Relaxed structures from a DFT study of a vacancy of O in HfSiO4 (I41/amd)

They can include metastable forms and reference structures, such as a clean host or a free molecule. Learned potentials proposed many of the starting structures, and made any amorphous part.

A periodic cell (Hf30O119Si30, charge +2), relaxed in HSE06:
179
Lattice="9.8859 3.2953 8.9375 3.2953 -9.8859 -8.9375 -3.2953 9.8859 -8.9375" pbc="T T T"
O 0.001 1.237 -16.139
Si 0.005 0.06 -14.966
O 1.257 -3.351 -14.479
O 1.217 0.058 -13.881
Hf 3.288 0.02 -13.415
Si -0.002 3.305 -13.379
O 3.289 -2.231 -13.067
O 3.285 2.079 -12.99
O 0.007 2.088 -12.323
O -0.004 4.519 -12.32
Si 3.286 3.298 -11.913
Si 3.293 -3.207 -11.804
O 2.083 -0.03 -11.531
O 4.489 -0.025 -11.513
O -2.084 6.554 -11.495
Si 3.298 -5.885 -10.925
O 2.072 -3.134 -10.761
O 4.515 -3.137 -10.761
O 2.076 3.308 -10.835
O 4.502 3.297 -10.844
Si 3.281 0.022 -10.43
Hf 0 3.303 -10.412
Hf 6.571 3.293 -10.431
O 6.602 -1.209 -10.005
O 0.006 1.223 -10.01
O 6.594 1.212 -10.014
O 0.003 5.389 -10.025
O 3.297 -5.362 -9.418
O 3.276 1.244 -9.369
O 3.288 -1.158 -9.314
O 3.311 5.392 -9.347
Si 0 6.608 -8.974
Hf 3.295 -3.197 -8.882
Si 6.593 0.005 -8.931
Hf 3.297 3.316 -8.937
O 1.213 -3.297 -8.495
O 5.375 -3.289 -8.494
O 5.384 3.291 -8.53
O 7.818 3.283 -8.53
O 1.213 3.355 -8.5
O 5.299 -6.628 -7.913
O 1.202 -0.007 -7.861
O 5.382 0.011 -7.855
O 7.811 0.002 -7.855
O -1.212 6.608 -7.889
O 1.211 6.62 -7.89
Si 6.597 3.293 -7.456
Hf 3.324 6.594 -7.46
Si 6.597 -3.294 -7.436
Hf 3.294 0.046 -7.443
Si 0.002 3.345 -7.428
Hf 3.294 -6.48 -7.347
O 3.293 -4.46 -7.019
O 3.292 -2.046 -7.015
O 3.294 2.106 -7.04
O 9.901 2.075 -7.043
O 3.305 4.526 -7.035
O 6.578 -4.512 -6.366
O 6.609 -2.082 -6.361
O 0.002 2.084 -6.394
O 6.601 2.085 -6.374
O 6.591 4.512 -6.388
O -0.011 8.708 -6.393
O -0.001 4.529 -6.281
Hf 0.007 6.67 -6.087
Hf 6.605 -6.579 -5.95
Hf 6.594 0.001 -5.952
Si 3.3 3.314 -5.959
Si 3.292 -3.247 -5.931
Hf 6.57 6.576 -5.943
O 2.075 0.014 -5.55
O 4.496 -6.572 -5.54
O 4.508 0.016 -5.545
O 8.705 -0.019 -5.545
O 2.041 6.551 -5.54
O 4.485 6.585 -5.542
O 8.681 6.605 -5.539
O 2.075 -3.281 -4.872
O 4.509 -3.275 -4.872
O 8.683 -3.309 -4.872
O 2.075 3.297 -4.892
O 4.508 3.309 -4.882
O 8.685 3.362 -4.94
O 2.063 9.877 -4.885
Hf 6.596 -3.289 -4.462
Si 3.29 0.009 -4.476
Si 9.919 -0.01 -4.466
Hf 0.006 3.132 -4.535
Hf 6.597 3.293 -4.485
Si 3.264 6.583 -4.468
O 6.587 -5.382 -4.057
O 6.598 -1.208 -4.057
O -0.005 1.154 -4.096
O 6.607 1.215 -4.062
O 6.591 5.372 -4.063
O 6.588 7.786 -4.05
O 9.89 -5.393 -3.394
O 3.276 -1.201 -3.398
O 9.939 -1.21 -3.374
O 3.292 1.217 -3.395
O 9.903 1.225 -3.421
O 3.246 5.378 -3.382
O 3.28 7.799 -3.396
O -0.003 5.1 -3.347
Hf 3.297 -3.284 -2.981
Hf 9.879 -3.313 -2.973
Si 6.599 0.005 -2.983
Hf 3.313 3.291 -2.978
Hf 9.878 3.301 -3.003
Si 6.593 6.573 -2.973
Hf 3.288 9.876 -2.975
O 5.379 -3.287 -2.561
O 7.805 -3.286 -2.568
O 5.385 3.297 -2.572
O 7.809 3.29 -2.586
O 5.371 9.847 -2.561
O 11.946 -3.451 -2.524
O 1.241 3.145 -2.532
O 1.188 0.036 -1.867
O 5.384 0 -1.91
O 7.809 0.005 -1.906
O 5.378 6.571 -1.902
O 7.806 6.572 -1.896
Si 6.595 -3.285 -1.491
Hf 3.313 0.02 -1.507
Hf 9.869 0.014 -1.473
Si 6.599 3.284 -1.5
Hf 3.312 6.603 -1.473
Si 6.586 9.806 -1.499
O 9.858 -4.517 -1.072
O 3.281 -2.062 -1.096
O 9.927 -2.082 -1.074
O 3.324 2.084 -1.074
O 9.867 2.093 -1.088
O 3.254 4.515 -1.079
O 6.605 -2.077 -0.411
O 6.588 2.075 -0.419
O 6.598 4.49 -0.416
O 6.585 8.629 -0.397
O 6.586 11.024 -0.411
Si 9.923 -3.301 -0.006
Hf 6.587 -0.001 0
Si 3.26 3.299 -0.007
Si 9.878 3.299 -0.007
Hf 6.593 6.554 0.008
Hf 6.587 12.98 -0.017
O 2.066 0.015 0.4
O 4.5 0.01 0.401
O 8.67 -0.012 0.419
O 4.51 6.58 0.42
O 8.675 6.634 0.439
O 11.178 -3.342 1.025
O 8.719 -3.28 1.088
O 4.464 3.317 1.084
O 8.667 3.284 1.075
Si 3.286 0.042 1.468
Si 9.877 -0.022 1.5
Hf 6.579 3.278 1.482
Hf 6.577 9.824 1.516
O 6.575 -1.223 1.91
O 6.577 1.202 1.902
O 6.592 5.356 1.907
O 6.593 7.777 1.916
O 9.894 -1.237 2.572
O 3.293 1.235 2.56
O 9.869 1.188 2.581
Si 6.579 -0.007 2.982
Hf 9.879 3.245 2.952
Si 6.594 6.563 2.988
O 5.375 3.282 3.394
O 7.802 3.278 3.386
O 7.79 -0.009 4.059
O 7.819 6.569 4.054
Hf 9.874 -0.022 4.477
Si 6.594 3.281 4.467
O 9.883 2.053 4.915
O 6.596 2.073 5.549
Si 9.882 3.28 5.966
O 8.691 3.324 7.072

A periodic cell (Hf30O119Si30), relaxed in HSE06:
179
Lattice="9.8859 3.2953 8.9375 3.2953 -9.8859 -8.9375 -3.2953 9.8859 -8.9375" pbc="T T T"
O 0.001 1.21 -15.971
Si 0.001 -0.002 -14.893
O 1.213 -3.295 -14.48
O 1.212 -0.003 -13.817
Hf 3.295 0.004 -13.404
Si 0.003 3.294 -13.411
O 3.297 -2.082 -12.992
O 3.298 2.084 -12.987
O -0.002 2.081 -12.332
O 0 4.506 -12.333
Si 3.295 -3.295 -11.917
Si 3.297 3.298 -11.915
O 2.082 0 -11.5
O 4.508 0.007 -11.501
O -2.086 6.59 -11.503
O 2.081 -3.299 -10.843
O 4.507 -3.296 -10.842
O 2.086 3.29 -10.837
O 4.515 3.319 -10.844
Si 3.294 -6.594 -10.431
Si 3.295 0.002 -10.425
Hf -0.001 3.293 -10.429
Hf 6.59 3.253 -10.416
O 6.588 -1.216 -10.018
O -0.007 1.21 -10.01
O 6.588 1.201 -10.006
O 0.001 5.378 -10.015
O 3.305 -7.805 -9.354
O 3.289 -5.38 -9.357
O 3.292 -1.212 -9.351
O 3.298 1.216 -9.35
O 3.288 5.378 -9.354
Hf 3.295 -3.296 -8.94
Si 6.587 -0.017 -8.932
Hf 3.293 3.298 -8.935
Si 0.001 6.59 -8.938
O 1.21 -3.301 -8.527
O 5.376 -3.295 -8.525
O 1.212 3.296 -8.523
O 5.379 3.292 -8.52
O 7.803 3.291 -8.52
O 5.382 -6.588 -7.862
O 1.207 -0.001 -7.861
O 5.374 -0.008 -7.858
O 7.801 -0.007 -7.859
O -1.212 6.592 -7.861
O 1.214 6.591 -7.862
Hf 3.304 -6.593 -7.451
Hf 3.298 6.594 -7.453
Si 6.59 -3.295 -7.45
Hf 3.285 0 -7.443
Si -0.001 3.296 -7.448
Si 6.591 3.288 -7.443
O 3.291 -4.51 -7.038
O 3.29 -2.085 -7.036
O 3.296 2.085 -7.032
O 9.886 2.081 -7.032
O 3.297 4.51 -7.035
O 6.588 -4.505 -6.371
O 6.592 -2.085 -6.37
O 0.002 2.086 -6.37
O 6.59 2.076 -6.369
O -0.003 4.509 -6.371
O 6.592 4.5 -6.368
O 0.002 8.675 -6.37
Si 3.29 -3.298 -5.961
Hf 6.586 -0.003 -5.955
Si 3.299 3.298 -5.957
Hf 0.003 6.593 -5.958
Hf 6.594 6.582 -5.971
Hf 6.616 -6.587 -5.949
O 4.512 6.595 -5.556
O 8.675 6.59 -5.554
O 4.512 -6.592 -5.547
O 2.075 0.001 -5.544
O 4.502 -0.001 -5.541
O 8.672 -0.001 -5.542
O 2.086 6.594 -5.547
O 2.079 -3.299 -4.883
O 4.503 -3.295 -4.884
O 8.677 -3.309 -4.877
O 2.086 3.301 -4.881
O 4.51 3.296 -4.88
O 8.674 3.29 -4.879
O 2.084 9.897 -4.877
Hf 6.581 -3.298 -4.472
Si 3.287 0.002 -4.468
Si 9.886 -0.003 -4.469
Hf 0.01 3.294 -4.471
Hf 6.592 3.293 -4.461
Si 3.301 6.601 -4.472
O 6.581 -5.374 -4.051
O 6.592 -1.216 -4.053
O 0.009 1.216 -4.051
O 6.588 1.209 -4.052
O -0.003 5.377 -4.055
O 6.593 5.379 -4.059
O 6.591 7.803 -4.06
O 3.29 -1.212 -3.391
O 9.886 -1.226 -3.398
O 3.291 1.214 -3.39
O 9.886 1.203 -3.387
O 3.301 5.386 -3.396
O 3.3 7.816 -3.399
Hf 3.292 -3.295 -2.979
Hf 9.886 -3.293 -3.005
Si 6.59 -0.003 -2.977
Hf 3.3 3.3 -2.976
Hf 9.884 3.293 -2.975
Si 6.592 6.592 -2.983
Hf 3.294 9.917 -2.991
O 5.38 -3.29 -2.568
O 7.808 -3.313 -2.572
O 11.965 -3.315 -2.572
O 1.213 3.301 -2.568
O 5.381 3.296 -2.561
O 7.802 3.294 -2.561
O 5.374 9.892 -2.565
O 1.207 -0.005 -1.899
O 5.377 -0.002 -1.902
O 7.805 -0.006 -1.904
O 5.38 6.592 -1.906
O 7.804 6.592 -1.906
Si 6.593 -3.296 -1.493
Hf 3.294 0.001 -1.489
Hf 9.885 -0.005 -1.485
Si 6.591 3.295 -1.477
Hf 3.297 6.595 -1.496
Si 6.587 9.887 -1.489
O 9.888 -4.531 -1.161
O 3.294 -2.083 -1.076
O 9.888 -2.106 -1.096
O 3.3 2.085 -1.073
O 9.88 2.079 -1.072
O 3.302 4.509 -1.075
O 6.598 -2.083 -0.417
O 6.591 2.079 -0.408
O 6.591 4.51 -0.408
O 6.589 8.675 -0.412
O 6.584 11.102 -0.415
Si 9.889 -3.333 -0.035
Hf 0.003 0.002 0.003
Hf 6.59 0.007 0.002
Si 3.302 3.297 0.005
Si 9.878 3.292 0.006
Hf 6.59 6.587 -0.003
O 2.084 0.001 0.417
O 4.508 -0.001 0.415
O 8.674 -0.008 0.41
O 4.507 6.595 0.412
O 8.674 6.593 0.412
O 8.678 -3.335 1.045
O 11.099 -3.335 1.046
O 4.513 3.295 1.086
O 8.667 3.292 1.087
Si 3.297 0.002 1.493
Si 9.885 -0.005 1.489
Hf 6.59 3.3 1.54
Hf 6.59 9.886 1.49
O 6.593 -1.208 1.907
O 6.591 1.217 1.907
O 6.59 5.39 1.895
O 6.591 7.809 1.911
O 9.885 -1.224 2.556
O 3.299 1.213 2.57
O 9.88 1.206 2.567
Si 6.59 0.009 2.983
Hf 9.858 3.296 2.989
Si 6.591 6.59 2.976
O 5.387 3.346 3.423
O 7.793 3.345 3.423
O 7.802 0.01 4.06
O 7.799 6.577 4.061
Hf 9.884 -0.001 4.469
Si 6.59 3.508 4.579
O 9.882 2.082 4.887
O 6.59 2.155 5.561
Si 9.883 3.297 5.959
O 8.665 3.318 7.031

A periodic cell (Hf30O119Si30, charge -2), relaxed in HSE06:
179
Lattice="9.8859 3.2953 8.9375 3.2953 -9.8859 -8.9375 -3.2953 9.8859 -8.9375" pbc="T T T"
O 0.014 1.209 -15.961
Si 0.003 -0.006 -14.889
O 1.209 -3.316 -14.486
O 1.218 0.005 -13.818
Hf 3.295 0.005 -13.405
Si 0.012 3.289 -13.403
O 3.295 -2.081 -12.995
O 3.292 2.075 -12.987
O 0.002 2.077 -12.325
O 0.006 4.505 -12.328
Si 3.294 -3.294 -11.918
Si 3.295 3.289 -11.914
O 2.088 -0.003 -11.5
O 4.51 0.015 -11.505
O -2.076 6.588 -11.501
O 2.096 -3.274 -10.833
O 4.511 -3.297 -10.848
O 2.071 3.296 -10.849
O 4.481 3.289 -10.812
Si 3.255 -6.615 -10.439
Si 3.301 0.001 -10.425
Hf 0.002 3.284 -10.426
Hf 6.591 3.328 -10.419
O 6.587 -1.216 -10.006
O -0.001 1.206 -10.009
O 6.592 1.197 -10.036
O 0.007 5.377 -10.013
O 3.247 -5.389 -9.369
O 3.299 -7.81 -9.339
O 3.313 -1.211 -9.35
O 3.287 1.211 -9.345
O 3.291 5.374 -9.338
Hf 3.28 -3.3 -8.944
Si 6.587 0.002 -8.945
Hf 3.302 3.296 -8.933
Hf 9.879 3.291 -8.929
Si 0.005 6.591 -8.938
O 5.368 -3.301 -8.534
O 1.235 -3.237 -8.494
O 1.216 3.292 -8.532
O 5.358 3.299 -8.476
O 7.821 3.298 -8.475
O 5.372 -6.584 -7.872
O 1.211 -0.017 -7.869
O 5.376 0.019 -7.863
O 7.801 0.008 -7.865
O -1.209 6.587 -7.864
O 1.218 6.604 -7.866
O 5.38 6.558 -7.827
Si 6.577 -3.294 -7.454
Si 0.008 3.294 -7.45
Hf 3.293 -6.597 -7.443
Hf 3.286 -0.002 -7.442
Si 6.589 3.297 -7.432
Hf 3.307 6.593 -7.445
O 3.299 -4.511 -7.035
O 3.315 -2.081 -7.026
O 3.281 2.083 -7.023
O 9.896 2.074 -7.023
O 3.277 4.514 -7.019
O 6.567 -4.507 -6.382
O 6.56 -2.074 -6.389
O 0.021 2.08 -6.382
O 6.59 2.08 -6.356
O 0.028 4.515 -6.386
O 0 8.672 -6.373
O 6.586 4.5 -6.342
Hf 6.631 -6.588 -5.96
Si 3.303 -3.299 -5.958
Hf 6.597 -0.002 -5.959
Si 3.285 3.298 -5.95
Hf -0.006 6.586 -5.958
Hf 6.592 6.588 -5.958
O 4.514 -6.596 -5.543
O 2.079 -0.004 -5.545
O 4.507 0.006 -5.541
O 8.676 -0.021 -5.549
O 2.079 6.607 -5.541
O 4.505 6.606 -5.532
O 8.677 6.59 -5.53
O 8.624 -3.266 -4.959
O 2.089 -3.3 -4.883
O 4.51 -3.301 -4.874
O 2.078 3.3 -4.869
O 4.501 3.299 -4.877
O 8.671 3.302 -4.883
O 2.08 9.909 -4.884
Hf 6.611 -3.297 -4.469
Si 3.289 0.003 -4.471
Hf -0.023 3.293 -4.466
Hf 6.588 3.295 -4.461
Si 3.29 6.626 -4.46
Si 9.885 -0.042 -4.446
O 6.593 -5.39 -4.061
O 6.587 -1.216 -4.052
O -0.002 1.2 -4.06
O 6.587 1.209 -4.053
O 0 5.378 -4.053
O 6.592 7.809 -4.053
O 6.587 5.381 -4.045
O 3.296 -1.212 -3.395
O 3.292 1.217 -3.394
O 9.884 1.236 -3.438
O 3.291 5.401 -3.394
O 3.292 7.844 -3.393
O 9.885 -1.202 -3.346
Hf 9.885 -3.905 -3.141
Hf 3.309 -3.298 -2.978
Si 0.002 -0.005 -2.973
Si 6.587 -0.004 -2.978
Hf 3.28 3.309 -2.977
Hf 9.884 3.27 -2.973
Si 6.59 6.597 -2.977
Hf 3.297 10 -3
O 7.819 -3.407 -2.594
O 11.95 -3.409 -2.594
O 5.389 -3.286 -2.554
O 1.198 3.305 -2.555
O 5.369 3.295 -2.565
O 7.793 3.293 -2.566
O 5.382 9.9 -2.57
O 1.227 0.002 -1.909
O 5.368 -0.007 -1.909
O 7.787 0.017 -1.895
O 5.376 6.599 -1.906
O 7.805 6.597 -1.905
Si 6.629 -3.317 -1.501
Hf 9.884 -0.071 -1.527
Hf 3.296 0.003 -1.49
Si 6.582 3.294 -1.484
Hf 3.291 6.617 -1.497
Si 6.593 9.888 -1.491
O 3.294 -2.084 -1.078
O 3.289 2.088 -1.08
O 9.885 2.074 -1.098
O 3.292 4.515 -1.084
O 9.886 -4.51 -1.022
O 9.889 -1.965 -0.874
O 6.636 -2.093 -0.428
O 6.574 2.079 -0.416
O 6.589 4.514 -0.426
O 6.587 8.672 -0.42
O 6.601 11.095 -0.408
Si 9.889 -3.269 0.014
Hf 6.606 0.004 -0.003
Si 3.289 3.304 -0.005
Si 9.885 3.272 -0.009
Hf 6.587 6.584 0.004
O 2.085 -0.003 0.413
O 4.508 -0.007 0.41
O 8.656 0.056 0.442
O 4.498 6.593 0.411
O 8.68 6.592 0.412
O 11.1 -3.329 1.112
O 4.504 3.299 1.063
O 8.67 3.28 1.064
Si 3.297 -0.002 1.488
Si 9.888 0.013 1.484
Hf 6.589 3.289 1.537
Hf 6.589 9.869 1.502
O 6.589 -1.212 1.911
O 6.573 1.205 1.888
O 6.59 5.38 1.867
O 6.59 7.79 1.886
O 9.885 -1.209 2.558
O 3.293 1.21 2.562
O 9.892 1.209 2.584
Si 6.588 0.014 2.977
Hf 9.842 3.291 2.98
Si 6.589 6.568 2.974
O 5.376 3.296 3.376
O 7.801 3.293 3.376
O 7.851 6.619 3.979
O 7.802 0.026 4.051
Hf 9.888 0.006 4.463
Si 6.589 3.619 4.542
O 9.893 2.075 4.895
O 6.59 2.217 5.523
O 8.701 3.289 7.066

A periodic cell (Hf30O119Si30, charge +2), relaxed in DD-r2SCAN (26.9% exact exchange):
179
Lattice="9.8282 3.2761 8.9057 3.2761 -9.8282 -8.9057 -3.2761 9.8282 -8.9057" pbc="T T T"
O 0.001 1.232 -16.076
Si 0.005 0.06 -14.911
O 1.252 -3.333 -14.421
O 1.212 0.057 -13.835
Hf 3.269 0.016 -13.365
Si -0.002 3.286 -13.332
O 3.27 -2.214 -13.016
O 3.265 2.064 -12.938
O 0.007 2.075 -12.283
O -0.004 4.494 -12.281
Si 3.267 3.278 -11.87
Si 3.274 -3.188 -11.763
O 2.069 -0.032 -11.484
O 4.465 -0.027 -11.466
O -2.071 6.516 -11.449
Si 3.278 -5.855 -10.882
O 2.062 3.289 -10.799
O 4.477 3.277 -10.809
O 2.059 -3.117 -10.726
O 4.49 -3.12 -10.727
Si 3.263 0.022 -10.391
Hf 0 3.284 -10.375
Hf 6.532 3.274 -10.393
O 6.564 -1.203 -9.963
O 0.007 1.218 -9.97
O 6.556 1.207 -9.973
O 0.003 5.356 -9.984
O 3.278 -5.331 -9.384
O 3.269 -1.153 -9.284
O 3.257 1.238 -9.338
O 3.291 5.359 -9.317
Si 6.554 0.005 -8.898
Hf 3.277 3.296 -8.904
Si 0 6.57 -8.941
Hf 3.276 -3.178 -8.848
O 1.207 -3.278 -8.46
O 5.342 -3.27 -8.459
O 1.208 3.335 -8.464
O 5.35 3.271 -8.495
O 7.773 3.266 -8.495
O 5.269 -6.591 -7.888
O -1.206 6.569 -7.863
O 1.206 6.58 -7.864
O 1.197 -0.007 -7.836
O 5.349 0.011 -7.83
O 7.767 0.003 -7.83
Si 6.559 -3.275 -7.408
Hf 3.275 0.045 -7.416
Si 0.002 3.325 -7.401
Si 6.558 3.273 -7.428
Hf 3.304 6.555 -7.432
Hf 3.275 -6.442 -7.323
O 3.274 -4.434 -6.991
O 3.273 -2.031 -6.985
O 3.274 2.093 -7.009
O 9.844 2.063 -7.015
O 3.286 4.501 -7.004
O 0.003 2.071 -6.374
O 6.563 2.071 -6.355
O 6.551 4.488 -6.368
O -0.011 8.657 -6.374
O 6.538 -4.487 -6.346
O 6.571 -2.068 -6.342
O -0.001 4.503 -6.261
Hf 0.007 6.629 -6.063
Hf 6.566 -6.541 -5.927
Si 3.272 -3.227 -5.909
Hf 6.556 0.001 -5.93
Si 3.28 3.296 -5.936
Hf 6.532 6.538 -5.92
O 4.472 -6.534 -5.517
O 2.061 0.015 -5.525
O 4.483 0.016 -5.52
O 8.653 -0.019 -5.52
O 2.026 6.511 -5.513
O 4.46 6.546 -5.517
O 8.628 6.566 -5.516
O 2.061 -3.261 -4.858
O 4.484 -3.255 -4.858
O 8.63 -3.29 -4.857
O 2.062 3.279 -4.875
O 4.484 3.29 -4.867
O 8.633 3.342 -4.926
O 2.05 9.819 -4.87
Si 3.271 0.009 -4.459
Hf 0.006 3.117 -4.517
Hf 6.56 3.274 -4.468
Hf 6.557 -3.27 -4.445
Si 9.861 -0.011 -4.449
Si 3.246 6.544 -4.45
O -0.005 1.15 -4.077
O 6.549 -5.349 -4.037
O 6.56 -1.203 -4.038
O 6.568 1.21 -4.043
O 6.553 5.339 -4.044
O 6.55 7.743 -4.03
O 9.833 -5.359 -3.385
O 3.257 -1.195 -3.388
O 9.882 -1.205 -3.365
O 3.273 1.212 -3.386
O 9.845 1.22 -3.411
O 3.226 5.345 -3.371
O 3.261 7.755 -3.386
O -0.003 5.068 -3.332
Hf 3.277 -3.265 -2.969
Hf 9.82 -3.294 -2.961
Si 6.56 0.004 -2.972
Hf 3.295 3.272 -2.965
Hf 9.821 3.282 -2.991
Si 6.555 6.535 -2.961
Hf 3.27 9.819 -2.963
O 7.76 -3.266 -2.554
O 5.353 3.279 -2.558
O 7.766 3.271 -2.571
O 11.874 -3.434 -2.507
O 5.346 -3.268 -2.547
O 1.236 3.123 -2.515
O 5.338 9.79 -2.547
O 1.183 0.038 -1.864
O 5.351 -0.001 -1.907
O 7.765 0.005 -1.902
O 5.346 6.533 -1.898
O 7.762 6.535 -1.892
Si 6.556 -3.266 -1.485
Hf 3.293 0.019 -1.5
Hf 9.812 0.014 -1.467
Si 6.561 3.265 -1.494
Hf 3.293 6.565 -1.466
Si 6.548 9.751 -1.493
O 9.795 -4.493 -1.064
O 9.869 -2.068 -1.066
O 3.261 -2.049 -1.086
O 3.311 2.07 -1.066
O 9.81 2.079 -1.078
O 3.235 4.49 -1.069
O 6.566 -2.063 -0.412
O 6.55 2.062 -0.42
O 6.56 4.466 -0.417
O 6.546 8.578 -0.398
O 6.548 10.964 -0.413
Si 9.863 -3.282 -0.005
Hf 6.549 -0.001 0.001
Si 3.244 3.28 -0.006
Si 9.821 3.28 -0.005
Hf 6.554 6.517 0.01
Hf 6.549 12.911 -0.018
O 2.053 0.017 0.403
O 4.476 0.009 0.405
O 8.618 -0.012 0.423
O 4.485 6.541 0.423
O 8.623 6.595 0.442
O 11.113 -3.325 1.017
O 8.665 -3.259 1.082
O 4.441 3.299 1.078
O 8.615 3.266 1.068
Si 3.268 0.042 1.464
Si 9.82 -0.022 1.496
Hf 6.54 3.26 1.478
Hf 6.54 9.769 1.51
O 6.536 -1.218 1.909
O 6.539 1.197 1.9
O 6.555 5.324 1.906
O 6.554 7.734 1.914
O 3.274 1.23 2.548
O 9.837 -1.231 2.56
O 9.812 1.183 2.569
Hf 9.822 3.228 2.943
Si 6.541 -0.007 2.973
Si 6.556 6.526 2.979
O 5.342 3.263 3.388
O 7.759 3.259 3.38
O 7.747 -0.009 4.042
O 7.775 6.533 4.039
Hf 9.817 -0.021 4.462
Si 6.555 3.261 4.452
O 9.825 2.04 4.903
O 6.558 2.059 5.526
Si 9.825 3.263 5.946
O 8.639 3.306 7.043

A periodic cell (Hf30O119Si30), relaxed in DD-r2SCAN (26.9% exact exchange):
179
Lattice="9.8282 3.2761 8.9057 3.2761 -9.8282 -8.9057 -3.2761 9.8282 -8.9057" pbc="T T T"
O 0.001 1.205 -15.91
Si 0 -0.002 -14.84
O 1.208 -3.276 -14.425
O 1.207 -0.003 -13.772
Hf 3.275 0.004 -13.356
Si 0.002 3.274 -13.363
O 3.277 -2.068 -12.941
O 3.278 2.07 -12.936
O -0.002 2.067 -12.292
O 0 4.482 -12.293
Si 3.275 -3.276 -11.875
Si 3.277 3.279 -11.872
O 2.067 0 -11.455
O 4.483 0.008 -11.456
O -2.072 6.552 -11.457
O 2.067 -3.279 -10.808
O 4.483 -3.276 -10.807
O 2.071 3.271 -10.802
O 4.488 3.299 -10.807
Si 3.275 -6.555 -10.394
Si 3.275 0.002 -10.388
Hf 6.552 3.235 -10.379
Hf -0.001 3.274 -10.391
O 6.549 -1.21 -9.978
O -0.008 1.204 -9.97
O 6.549 1.195 -9.966
O 0.001 5.345 -9.975
O 3.285 -7.761 -9.325
O 3.269 -5.346 -9.328
O 3.273 -1.207 -9.322
O 3.279 1.21 -9.32
O 3.268 5.345 -9.325
Hf 3.276 -3.276 -8.908
Si 6.548 -0.016 -8.9
Hf 3.273 3.279 -8.903
Si 0 6.552 -8.906
O 1.204 -3.282 -8.493
O 5.343 -3.275 -8.49
O 1.206 3.277 -8.489
O 5.346 3.274 -8.485
O 7.759 3.272 -8.485
O 5.348 -6.549 -7.838
O 1.201 -0.001 -7.836
O 5.34 -0.008 -7.834
O 7.756 -0.006 -7.835
O -1.207 6.554 -7.837
O 1.208 6.553 -7.838
Hf 3.284 -6.554 -7.425
Si 6.551 -3.276 -7.423
Hf 3.266 0 -7.417
Si -0.001 3.277 -7.421
Si 6.552 3.269 -7.416
Hf 3.279 6.556 -7.426
O 3.271 -4.485 -7.008
O 3.271 -2.071 -7.006
O 3.276 2.071 -7.003
O 9.828 2.068 -7.003
O 3.277 4.486 -7.006
O 6.549 -4.48 -6.352
O 6.553 -2.07 -6.352
O 0.002 2.072 -6.351
O -0.003 4.485 -6.353
O 0.002 8.623 -6.351
O 6.551 2.063 -6.35
O 6.554 4.476 -6.349
Hf 6.575 -6.549 -5.927
Si 3.271 -3.278 -5.939
Hf 6.547 -0.002 -5.933
Si 3.279 3.279 -5.936
Hf 6.555 6.544 -5.949
Hf 0.002 6.555 -5.937
O 4.487 -6.553 -5.522
O 2.061 0.001 -5.52
O 4.478 -0.001 -5.518
O 8.619 -0.002 -5.518
O 2.072 6.556 -5.522
O 4.487 6.557 -5.531
O 8.622 6.552 -5.529
O 2.065 -3.279 -4.87
O 4.478 -3.275 -4.87
O 8.624 -3.289 -4.865
O 2.072 3.282 -4.868
O 4.485 3.278 -4.866
O 8.621 3.271 -4.865
O 2.07 9.841 -4.863
Hf 6.542 -3.278 -4.456
Si 3.267 0.002 -4.452
Si 9.828 -0.005 -4.453
Hf 0.009 3.275 -4.456
Si 3.281 6.564 -4.456
Hf 6.553 3.274 -4.445
O 6.54 -5.341 -4.032
O 6.553 -1.211 -4.035
O 0.011 1.211 -4.032
O 6.55 1.204 -4.034
O -0.003 5.344 -4.037
O 6.554 5.346 -4.04
O 6.552 7.76 -4.042
O 3.271 -1.206 -3.383
O 9.828 -1.222 -3.39
O 3.271 1.21 -3.382
O 9.828 1.196 -3.378
O 3.282 5.354 -3.388
O 3.28 7.774 -3.391
Hf 3.273 -3.276 -2.968
Hf 9.828 -3.281 -2.996
Si 6.551 -0.003 -2.966
Hf 3.28 3.281 -2.965
Hf 9.826 3.273 -2.964
Si 6.553 6.554 -2.973
Hf 3.274 9.861 -2.98
O 5.346 -3.27 -2.555
O 7.764 -3.294 -2.559
O 11.893 -3.296 -2.559
O 1.207 3.283 -2.554
O 5.341 9.835 -2.552
O 5.347 3.277 -2.547
O 7.758 3.275 -2.547
O 1.203 -0.005 -1.896
O 5.344 -0.002 -1.899
O 7.76 -0.005 -1.901
O 5.346 6.554 -1.903
O 7.76 6.554 -1.903
Si 6.555 -3.277 -1.488
Hf 3.275 0.002 -1.483
Hf 9.827 -0.007 -1.481
Si 6.552 3.276 -1.472
Hf 3.277 6.557 -1.49
Si 6.549 9.83 -1.484
O 9.83 -4.506 -1.151
O 3.275 -2.069 -1.068
O 9.83 -2.093 -1.088
O 3.28 2.071 -1.065
O 9.822 2.065 -1.064
O 3.282 4.485 -1.066
O 6.56 -2.069 -0.419
O 6.552 2.066 -0.41
O 6.552 4.486 -0.41
O 6.55 8.624 -0.415
O 6.546 11.039 -0.417
Si 9.831 -3.313 -0.034
Hf 0.002 0.002 0.003
Hf 6.551 0.007 0.002
Si 3.283 3.279 0.005
Si 9.82 3.273 0.006
Hf 6.551 6.549 -0.004
O 2.07 0.002 0.42
O 4.483 0 0.418
O 8.621 -0.008 0.413
O 4.482 6.557 0.415
O 8.621 6.555 0.415
O 8.626 -3.315 1.038
O 11.036 -3.315 1.039
O 4.488 3.276 1.079
O 8.614 3.273 1.079
Si 3.277 0.003 1.488
Si 9.827 -0.005 1.483
Hf 6.551 3.282 1.534
Hf 6.551 9.83 1.484
O 6.554 -1.202 1.905
O 6.552 1.212 1.904
O 6.551 5.359 1.892
O 6.553 7.767 1.907
O 9.826 -1.218 2.543
O 3.28 1.209 2.557
O 9.823 1.201 2.554
Si 6.552 0.01 2.973
Hf 9.802 3.277 2.978
Si 6.552 6.554 2.965
O 5.353 3.328 3.416
O 7.749 3.328 3.416
O 7.758 0.012 4.042
O 7.755 6.54 4.041
Hf 9.826 0 4.453
Si 6.551 3.487 4.561
O 9.825 2.069 4.873
O 6.551 2.144 5.538
Si 9.826 3.278 5.939
O 8.614 3.298 7.003
